Relaxed structures: Fm-3m GeTe(111) on Pna21 ZnCl2(100)

6 cells of GeTe(111) on 2 of ZnCl2(100), with [1-21] along [010]; the film is strained by +3.4% and −4.0% in the plane and +0.5% along its normal. The learned potential PET-MAD placed the film on the substrate, for up to three pairs of terminations. DFT then relaxed up to 6 Å on each side of the interface, with the rest of the substrate held and the rest of the film rigid, and the same atoms of each slab alone.

The interface (48 Cl, 42 Ge, 42 Te and 24 Zn atoms), relaxed in r2SCAN+rVV10:
156
Lattice="0 7.5307 0 -12.1117 0 0 0 0 57.6" pbc="T T F"
Cl -11.365 0.557 7.138
Cl -5.31 0.557 7.138
Cl -11.353 4.415 7.175
Cl -5.297 4.415 7.175
Zn -9.263 4.453 7.873
Zn -3.208 4.453 7.873
Cl -8.295 2.491 7.956
Cl -2.239 2.491 7.956
Zn -12.014 2.361 8.079
Zn -5.958 2.361 8.079
Cl -8.299 6.365 8.344
Cl -2.243 6.365 8.344
Cl -11.413 2.779 10.293
Cl -5.357 2.779 10.293
Zn -9.062 6.632 10.484
Zn -3.006 6.632 10.484
Cl -11.329 6.559 10.563
Cl -5.273 6.559 10.563
Cl -8.293 0.979 11.436
Cl -2.237 0.979 11.436
Zn -12.053 0.975 11.493
Zn -5.997 0.975 11.493
Cl -8.338 4.709 11.483
Cl -2.283 4.709 11.483
Zn -9.095 4.705 13.621
Zn -3.039 4.705 13.621
Cl -11.358 0.96 13.65
Cl -5.302 0.96 13.65
Cl -11.368 4.718 13.696
Cl -5.312 4.718 13.696
Cl -8.34 2.813 14.625
Cl -2.284 2.813 14.625
Zn -6.067 2.826 14.7
Zn -0.011 2.826 14.7
Cl -8.33 6.571 14.671
Cl -2.274 6.571 14.671
Cl -11.358 2.805 16.834
Cl -5.302 2.805 16.834
Zn -9.095 6.591 16.805
Zn -3.039 6.591 16.805
Cl -11.368 6.578 16.88
Cl -5.312 6.578 16.88
Cl -8.34 0.953 17.808
Cl -2.284 0.953 17.808
Zn -6.067 0.939 17.884
Zn -0.011 0.939 17.884
Cl -8.33 4.725 17.854
Cl -2.274 4.725 17.854
Cl -5.322 0.945 20.028
Cl -11.355 0.956 20.022
Cl -11.348 4.745 20.02
Zn -9.067 4.739 20.018
Zn -3.026 4.691 19.99
Cl -5.304 4.75 19.982
Cl -8.32 2.829 21
Cl -2.252 2.789 20.963
Zn -12.099 2.86 21.014
Zn -6.058 2.866 20.986
Cl -2.226 6.47 21.123
Cl -8.449 6.527 21.288
Cl -11.237 2.901 23.134
Cl -5.156 2.982 23.068
Zn -2.82 6.227 23.316
Cl -5.128 6.493 23.427
Zn -8.914 6.381 23.526
Cl -2.366 0.905 23.953
Cl -7.877 0.899 24.146
Cl -11.148 6.827 24.086
Zn -5.521 1.046 24.155
Zn -0.13 1.279 24.304
Cl -2.049 4.661 24.591
Cl -8.298 4.657 24.707
Ge -9.078 1.92 26.442
Ge -4.974 1.587 26.532
Ge -0.733 1.816 26.67
Te -2.954 2.966 27.64
Te -6.91 3.042 27.745
Te -9.005 7.025 27.832
Te -4.943 6.847 27.915
Te -0.892 6.975 27.902
Te -11.046 3.284 28.032
Ge -6.995 0.637 29.377
Ge -2.933 0.597 29.436
Ge -10.957 0.673 29.422
Ge -8.976 4.42 29.928
Ge -0.844 4.37 29.927
Ge -4.955 4.426 29.986
Te -8.969 2.051 31.442
Te -11.005 5.741 31.353
Te -6.955 5.754 31.392
Te -2.956 5.785 31.422
Te -4.947 2.049 31.473
Te -0.939 2.046 31.48
Ge -11.005 3.337 33.136
Ge -6.968 3.337 33.136
Ge -2.93 3.337 33.136
Ge -8.986 7.103 33.136
Ge -4.949 7.103 33.136
Ge -0.912 7.103 33.136
Te -11.005 0.827 34.861
Te -6.968 0.827 34.861
Te -2.93 0.827 34.861
Te -8.986 4.592 34.861
Te -4.949 4.592 34.861
Te -0.912 4.592 34.861
Ge -8.986 2.082 36.586
Ge -4.949 2.082 36.586
Ge -0.912 2.082 36.586
Ge -11.005 5.848 36.586
Ge -6.968 5.848 36.586
Ge -2.93 5.848 36.586
Te -11.005 3.337 38.31
Te -6.968 3.337 38.31
Te -2.93 3.337 38.31
Te -8.986 7.103 38.31
Te -4.949 7.103 38.31
Te -0.912 7.103 38.31
Ge -11.005 0.827 40.035
Ge -6.968 0.827 40.035
Ge -2.93 0.827 40.035
Ge -8.986 4.592 40.035
Ge -4.949 4.592 40.035
Ge -0.912 4.592 40.035
Te -8.986 2.082 41.76
Te -4.949 2.082 41.76
Te -0.912 2.082 41.76
Te -11.005 5.848 41.76
Te -6.968 5.848 41.76
Te -2.93 5.848 41.76
Ge -11.005 3.337 43.485
Ge -6.968 3.337 43.485
Ge -2.93 3.337 43.485
Ge -8.986 7.103 43.485
Ge -4.949 7.103 43.485
Ge -0.912 7.103 43.485
Te -8.986 4.607 45.145
Te -4.949 4.607 45.145
Te -0.911 4.607 45.145
Te -11.002 0.951 45.283
Te -6.965 0.951 45.283
Te -2.927 0.951 45.283
Ge -8.98 2.299 46.742
Ge -4.942 2.299 46.742
Ge -0.905 2.299 46.742
Ge -11 6.055 47.307
Ge -6.963 6.055 47.307
Ge -2.925 6.055 47.307
Te -8.989 7.227 48.838
Te -4.952 7.227 48.838
Te -0.915 7.227 48.838
Te -10.995 3.594 48.929
Te -6.957 3.594 48.929
Te -2.92 3.594 48.929
Ge -8.973 4.866 50.308
Ge -4.936 4.866 50.308
Ge -0.899 4.866 50.308

The strained slab of Fm-3m GeTe(111) alone (42 Ge and 42 Te atoms), relaxed in r2SCAN+rVV10:
84
Lattice="0 7.5307 0 -12.1117 0 0 0 0 38.4" pbc="T T F"
Ge -8.985 1.855 7.426
Ge -4.948 1.855 7.427
Ge -0.91 1.855 7.426
Te -11.003 3.161 8.776
Te -6.967 3.161 8.776
Te -2.928 3.16 8.776
Te -8.985 7.007 8.789
Te -4.948 7.007 8.79
Te -0.909 7.007 8.789
Ge -11.003 0.662 10.333
Ge -6.967 0.663 10.333
Ge -2.928 0.662 10.333
Ge -8.984 4.441 10.822
Ge -4.947 4.441 10.821
Ge -0.91 4.441 10.821
Te -11.003 5.793 12.278
Te -6.966 5.793 12.278
Te -2.928 5.793 12.278
Te -8.984 2.077 12.36
Te -4.947 2.077 12.359
Te -0.91 2.077 12.359
Ge -11.003 3.367 14.026
Ge -6.966 3.367 14.026
Ge -2.929 3.367 14.026
Ge -8.984 7.132 14.026
Ge -4.947 7.132 14.026
Ge -0.91 7.132 14.026
Te -11.003 0.856 15.751
Te -6.966 0.856 15.751
Te -2.929 0.856 15.751
Te -8.984 4.622 15.751
Te -4.947 4.622 15.751
Te -0.91 4.622 15.751
Ge -8.984 2.111 17.476
Ge -4.947 2.111 17.476
Ge -0.91 2.111 17.476
Ge -11.003 5.877 17.476
Ge -6.966 5.877 17.476
Ge -2.929 5.877 17.476
Te -11.003 3.367 19.201
Te -6.966 3.367 19.201
Te -2.929 3.367 19.201
Te -8.984 7.132 19.201
Te -4.947 7.132 19.201
Te -0.91 7.132 19.201
Ge -11.003 0.856 20.925
Ge -6.966 0.856 20.925
Ge -2.929 0.856 20.925
Ge -8.984 4.622 20.925
Ge -4.947 4.622 20.925
Ge -0.91 4.622 20.925
Te -8.984 2.111 22.65
Te -4.947 2.111 22.65
Te -0.91 2.111 22.65
Te -11.003 5.877 22.65
Te -6.966 5.877 22.65
Te -2.929 5.877 22.65
Ge -11.003 3.367 24.375
Ge -6.966 3.367 24.375
Ge -2.929 3.367 24.375
Ge -8.984 7.132 24.375
Ge -4.947 7.132 24.375
Ge -0.91 7.132 24.375
Te -8.984 4.637 26.035
Te -4.947 4.637 26.035
Te -0.91 4.637 26.035
Te -11 0.981 26.173
Te -6.963 0.981 26.173
Te -2.926 0.981 26.173
Ge -8.978 2.328 27.632
Ge -4.941 2.328 27.632
Ge -0.904 2.328 27.632
Ge -10.998 6.084 28.198
Ge -6.961 6.084 28.198
Ge -2.924 6.084 28.198
Te -8.987 7.256 29.728
Te -4.95 7.256 29.728
Te -0.913 7.256 29.728
Te -10.993 3.623 29.819
Te -6.956 3.623 29.819
Te -2.918 3.623 29.819
Ge -8.971 4.895 31.198
Ge -4.934 4.895 31.198
Ge -0.897 4.895 31.198
